Relaxed point defects in BaErCuS3 (Cmcm)

Each is one defect in a periodic cell, named by the atoms that it adds and removes. Nearby atoms may have rearranged, and its site needn't be the most stable one. Unless it was free, the lattice is the bulk crystal's, which may come from another functional.

One interstitial Ba atom (Ba11Cu10Er10S30, charge +2), loosely relaxed in r2SCAN+rVV10:
61
Lattice="0 0 10.0884 -9.9136 -6.7114 0 9.9136 -6.7114 0" pbc="T T T"
Er -0.084 -13.307 0.077
Er 1.958 -6.859 0.08
Er 5.974 -6.861 0.078
Er -1.899 -6.594 0.081
Er -5.948 -6.516 0.098
S -2.115 -11.634 0.672
S 1.938 -11.583 0.674
S -3.921 -4.87 0.678
S 0.132 -4.918 0.675
S 3.97 -5.296 1.054
Ba 3.962 -10.052 2.589
Ba -0.085 -10.01 2.586
Ba -3.89 -9.882 2.599
S 6.045 -7.754 2.598
S 1.88 -7.75 2.597
S -5.95 -7.515 2.586
S -1.95 -7.473 2.591
Cu 3.963 -6.863 2.607
Cu -7.95 -6.211 2.58
Cu -3.95 -6.212 2.583
Cu 0.056 -6.234 2.593
Cu 7.868 -6.24 2.587
Ba -1.897 -3.299 2.598
Ba 1.901 -3.168 2.597
S -0.035 -0.761 2.589
S 3.961 -5.286 4.155
S -2.117 -11.634 4.507
S 1.936 -11.582 4.497
S -3.923 -4.874 4.501
S 0.129 -4.924 4.516
Er -0.086 -13.304 5.101
Er 1.954 -6.861 5.115
Er 5.971 -6.858 5.114
Er -1.903 -6.6 5.103
Er -5.951 -6.516 5.074
S -3.874 -8.307 5.634
S 1.883 -1.585 5.635
S -0.037 -8.468 5.754
S 3.965 -8.522 5.769
S -1.948 -1.754 5.753
Ba 3.954 -3.511 6.142
S -0.033 -12.52 7.634
Ba 1.954 -10.161 7.635
Ba -2 -10.092 7.638
Cu -3.999 -7.166 7.631
Cu -7.912 -7.13 7.626
Cu 0.029 -7.112 7.63
Cu 3.964 -7.114 7.631
Cu 7.901 -7.111 7.628
S -5.945 -5.832 7.63
S -1.959 -5.821 7.636
S 2.053 -5.762 7.641
S 5.873 -5.76 7.64
Ba -3.939 -3.45 7.635
Ba 0.014 -3.383 7.635
Ba 3.966 -3.515 9.165
S -0.035 -8.463 9.519
S 3.964 -8.519 9.503
S -1.947 -1.753 9.515
S -3.87 -8.298 9.635
S 1.887 -1.584 9.618

Er in place of one S atom (Ba10Cu10Er11S29, charge +3), relaxed in r2SCAN+rVV10:
60
Lattice="0 0 10.0884 -9.9136 -6.7114 0 9.9136 -6.7114 0" pbc="T T T"
Er -5.875 -6.772 0.026
Er 5.873 -6.776 0.024
Er -1.968 -6.686 0.075
Er 1.967 -6.69 0.072
S -2.102 -11.756 0.512
S 2.099 -11.753 0.517
S -3.907 -4.982 0.685
S 0.003 -4.994 0.736
S 3.904 -4.98 0.681
Ba -0.003 -10.059 1.517
Ba -3.991 -9.937 2.512
Ba 3.996 -9.941 2.509
Ba -1.966 -3.184 2.541
Ba 1.962 -3.181 2.54
S -5.979 -7.467 2.597
S 5.978 -7.466 2.595
Cu -3.98 -6.223 2.6
Cu 3.987 -6.219 2.595
Cu -7.964 -6.127 2.56
Cu 7.962 -6.125 2.558
S 0 -0.723 2.559
Cu 0.006 -6.29 2.665
S -1.824 -7.731 2.753
S 1.822 -7.743 2.756
S -1.797 -11.337 4.41
S 1.798 -11.338 4.417
Er 0.007 -9.303 4.548
S -4.012 -4.854 4.464
S 0.003 -4.873 4.499
S 4.013 -4.853 4.458
Er 0 -13.361 5.092
Er -5.918 -6.714 5.119
Er 5.92 -6.711 5.119
Er -2.099 -6.472 5.119
Er 2.103 -6.471 5.115
S -3.94 -8.422 5.678
S 3.94 -8.42 5.672
S -1.974 -1.676 5.659
S 1.976 -1.677 5.658
Cu 0.017 -7.588 6.946
S 0.001 -12.513 7.606
Cu -3.944 -7.193 7.63
Cu 3.942 -7.195 7.627
Cu -7.941 -7.122 7.599
Cu 7.943 -7.12 7.599
S -5.905 -5.877 7.612
S -1.944 -5.919 7.64
S 1.946 -5.919 7.639
S 5.904 -5.876 7.611
Ba -3.941 -3.441 7.598
Ba -0.001 -3.45 7.57
Ba 3.943 -3.44 7.597
Ba -2.094 -10.197 7.71
Ba 2.093 -10.198 7.711
S 0 -8.374 9.219
S -2.001 -1.791 9.486
S 2.003 -1.791 9.487
S -3.922 -8.503 9.57
S 3.918 -8.506 9.567
Er 0.001 -0.125 10.055

Er in place of one S atom (Ba10Cu10Er11S29, charge +2, atomic moments summing to 0.7 μB), relaxed in r2SCAN+rVV10:
60
Lattice="0 0 10.0884 -9.9136 -6.7114 0 9.9136 -6.7114 0" pbc="T T T"
Er -5.877 -6.764 0.029
Er 5.88 -6.769 0.027
Er -1.973 -6.659 0.075
Er 1.974 -6.66 0.072
S -2.079 -11.754 0.528
S 2.079 -11.754 0.529
S -3.932 -4.959 0.682
S 0.001 -4.952 0.711
S 3.933 -4.959 0.677
Ba 0.003 -9.968 1.54
Ba -3.969 -9.928 2.519
Ba 3.971 -9.929 2.521
Ba -1.979 -3.19 2.538
Ba 1.978 -3.189 2.537
S -5.966 -7.475 2.591
S 5.965 -7.476 2.588
Cu -3.956 -6.224 2.595
Cu 0.002 -6.237 2.645
Cu 3.956 -6.223 2.591
Cu -7.975 -6.15 2.558
Cu 7.973 -6.15 2.557
S 0 -0.764 2.564
S -1.843 -7.681 2.725
S 1.847 -7.68 2.72
S -1.844 -11.428 4.431
S 1.836 -11.423 4.432
S -4.014 -4.853 4.46
S 4.015 -4.853 4.456
S 0.001 -4.82 4.477
Er -0.006 -9.433 4.663
Er 0 -13.402 5.101
Er -5.915 -6.702 5.112
Er 5.919 -6.698 5.109
Er -2.053 -6.475 5.111
Er 2.058 -6.477 5.108
S -3.921 -8.415 5.679
S 3.925 -8.414 5.673
S -1.99 -1.706 5.651
S 1.992 -1.705 5.652
Cu 0.006 -7.539 6.942
S 0.001 -12.578 7.616
Cu -7.923 -7.182 7.596
Cu -3.931 -7.18 7.626
Cu 3.929 -7.18 7.622
Cu 7.93 -7.184 7.596
S -5.916 -5.883 7.613
S -1.958 -5.876 7.637
S 1.959 -5.875 7.635
S 5.919 -5.886 7.611
Ba -3.973 -3.436 7.593
Ba 0.001 -3.448 7.582
Ba 3.976 -3.438 7.59
Ba -2.049 -10.202 7.695
Ba 2.052 -10.2 7.686
S -0.001 -8.33 9.22
S -2.009 -1.803 9.504
S 2.013 -1.803 9.503
S -3.91 -8.491 9.562
S 3.907 -8.493 9.557
Er 0.003 -0.123 10.07
